Relaxed surfaces of HgZn3Se4 (Pmn21)

Miller indices refer to the conventional cell with roughly a = 8.3 Å, b = 7.2 Å, c = 6.8 Å. A slab's termination, or an adsorbate's site, needn't be the most stable one. Unless it was free, the lattice is the bulk crystal's, which may come from another functional.

A (010) slab (4 Hg, 16 Se and 12 Zn atoms), relaxed in r2SCAN:
32
Lattice="6.7184 0 0 0 8.1712 0 0 0 26.0017" pbc="T T F"
Se 0.579 4.086 6.893
Se 0.881 0 7.039
Hg 2.984 4.086 7.638
Zn 3.088 0 7.781
Zn 0.159 2.039 8.188
Zn 0.159 6.133 8.188
Se 4.355 1.951 8.372
Se 4.355 6.221 8.372
Se 0.993 2.149 10.532
Se 0.993 6.022 10.532
Zn 3.455 2.045 10.677
Zn 3.455 6.127 10.677
Zn 0.096 4.086 11.723
Se 4.35 4.086 11.704
Hg 0.053 0 11.784
Se 4.113 0 11.897
Se 0.754 4.086 14.105
Hg 3.413 4.086 14.217
Se 0.991 0 14.298
Zn 3.455 0 14.279
Zn 0.096 2.041 15.325
Zn 0.096 6.13 15.325
Se 4.352 1.936 15.47
Se 4.352 6.235 15.47
Se 0.996 2.135 17.63
Se 0.996 6.036 17.63
Zn 3.518 2.047 17.814
Zn 3.518 6.124 17.814
Zn 6.448 4.086 18.22
Hg 6.344 0 18.364
Se 4.241 4.086 18.963
Se 3.938 0 19.108

A (010) slab (4 Hg, 16 Se and 12 Zn atoms), relaxed in r2SCAN:
32
Lattice="6.7184 0 0 0 8.1712 0 0 0 26.0443" pbc="T T F"
Se 0.875 2.167 6.888
Se 0.875 6.004 6.888
Zn 3.058 2.065 7.712
Zn 3.058 6.106 7.712
Se 4.33 4.086 8.123
Hg 0.196 0 8.184
Zn 0.151 4.086 8.186
Se 4.134 0 8.391
Se 0.733 4.086 10.6
Hg 3.395 4.086 10.688
Se 0.965 0 10.79
Zn 3.422 0 10.762
Zn 0.092 2.041 11.832
Zn 0.092 6.131 11.832
Se 4.35 1.937 11.927
Se 4.35 6.234 11.927
Se 0.99 2.149 14.117
Se 0.99 6.022 14.117
Zn 3.452 2.045 14.213
Zn 3.452 6.126 14.213
Zn 0.062 4.086 15.282
Se 4.324 4.086 15.255
Hg 0.036 0 15.356
Se 4.092 0 15.445
Se 0.775 4.086 17.653
Se 0.971 0 17.921
Zn 3.51 0 17.858
Hg 3.555 4.086 17.861
Zn 6.417 2.02 18.332
Zn 6.417 6.151 18.332
Se 4.234 1.918 19.157
Se 4.234 6.253 19.157

A (100) slab (4 Hg, 16 Se and 12 Zn atoms), relaxed in r2SCAN with the first 16 atoms held:
32
Lattice="6.7184 0 0 0 7.069 0 0 0 28.5504" pbc="T T F"
Zn 3.384 1.231 11.156
Se 0.928 1.338 11.156
Se 4.051 5.931 11.156
Hg 6.708 5.904 11.156
Se 4.298 2.418 13.088
Zn 0.038 2.374 13.202
Zn 3.397 4.695 13.194
Se 0.939 4.651 13.309
Se 0.692 1.138 15.241
Hg 3.349 1.165 15.241
Se 4.287 5.731 15.241
Zn 0.025 5.838 15.241
Se 0.939 4.651 17.173
Zn 0.038 2.374 17.28
Zn 3.397 4.695 17.288
Se 4.298 2.418 17.395
Se 0.598 1.267 6.984
Se 4.268 5.596 6.978
Hg 3.04 0.714 7.493
Zn 6.46 6.218 7.608
Se 0.942 4.647 8.98
Zn 0.018 2.354 9.088
Zn 3.432 4.699 9.083
Se 4.269 2.393 9.197
Se 0.943 1.311 19.3
Se 4.079 5.942 19.304
Zn 3.433 1.282 19.411
Hg 0.053 5.824 19.446
Zn 6.53 2.782 20.843
Zn 3.132 4.34 20.858
Se 4.273 2.336 21.435
Se 0.928 4.711 21.668

A (120) slab (8 Hg, 32 Se and 24 Zn atoms), relaxed in r2SCAN:
64
Lattice="6.7184 0 0 0 17.8058 0 0 0 26.4784" pbc="T T F"
Se 0.926 15.371 7.028
Se 4.302 0.037 7.239
Se 0.954 4.502 7.641
Zn 3.16 15.813 7.655
Zn 6.544 17.314 7.817
Se 4.016 7.147 8.051
Zn 3.149 4.963 8.402
Se 0.626 11.605 8.437
Hg 6.481 6.603 8.521
Zn 0.173 13.96 8.879
Se 4.371 14.17 8.949
Hg 3.038 11.903 9.146
Zn 3.464 0.911 9.344
Se 0.983 1.007 9.323
Se 4.334 3.217 9.575
Zn 0.097 3.293 9.563
Zn 3.422 7.966 10.258
Se 0.957 8.06 10.405
Zn 0.088 10.394 10.466
Se 4.343 10.221 10.672
Se 1 14.849 11.053
Zn 3.469 15.001 11.099
Hg 0.065 17.332 11.366
Se 4.114 17.369 11.356
Se 0.745 4.213 11.79
Hg 3.412 4.209 11.917
Zn 0.095 6.583 12.181
Se 4.345 6.7 12.159
Se 0.995 11.319 12.579
Zn 3.457 11.206 12.749
Se 4.356 13.51 12.844
Zn 0.102 13.569 12.937
Zn 3.461 0.487 13.542
Se 0.997 0.546 13.635
Zn 0.097 2.85 13.73
Se 4.355 2.737 13.9
Se 0.986 7.356 14.319
Zn 3.454 7.472 14.298
Hg 0.052 9.847 14.562
Se 4.104 9.843 14.689
Se 0.755 14.492 15.123
Hg 3.424 14.53 15.112
Zn 0.11 16.861 15.379
Se 4.359 17.012 15.425
Se 0.984 3.835 15.807
Zn 3.447 3.662 16.012
Se 4.316 5.996 16.074
Zn 0.063 6.09 16.22
Se 0.974 10.839 16.903
Zn 3.456 10.763 16.915
Zn 0.105 13.145 17.134
Se 4.342 13.049 17.155
Hg 6.397 2.153 17.332
Se 1.012 17.691 17.53
Zn 3.532 0.096 17.599
Se 3.985 2.451 18.042
Hg 3.122 7.453 17.957
Zn 6.508 9.093 18.076
Se 0.656 6.909 18.427
Zn 3.185 14.547 18.661
Se 4.313 9.554 18.837
Zn 6.519 16.049 18.824
Se 0.943 14.019 19.239
Se 4.285 16.49 19.451

A (110) slab (4 Hg, 16 Se and 12 Zn atoms), relaxed in r2SCAN:
32
Lattice="6.7184 0 0 0 10.8046 0 0 0 23.9212" pbc="T T F"
Se 3.995 10.17 6.99
Se 0.975 7.478 7.441
Hg 6.425 9.693 7.57
Zn 3.164 8.19 7.992
Se 4.289 3.146 8.275
Zn 3.512 0.919 8.825
Se 0.998 0.827 8.965
Zn 6.503 2.891 8.998
Se 4.351 6.816 9.587
Zn 0.113 6.928 9.647
Zn 3.477 4.521 10.082
Se 0.997 4.666 10.07
Se 4.374 0.143 11.012
Zn 0.129 10.784 11.118
Se 0.765 8.432 11.514
Hg 3.442 8.48 11.47
Se 4.124 3.907 12.407
Hg 0.083 3.86 12.451
Zn 3.488 1.555 12.804
Se 1.015 1.392 12.909
Zn 0.118 7.819 13.839
Se 4.356 7.673 13.851
Zn 3.472 5.412 14.274
Se 0.992 5.523 14.334
Zn 3.144 9.449 14.924
Se 4.357 0.708 14.956
Zn 0.153 0.616 15.097
Se 0.93 9.194 15.646
Zn 6.524 4.15 15.93
Hg 3.066 2.646 16.351
Se 4.334 4.861 16.481
Se 0.636 2.17 16.931
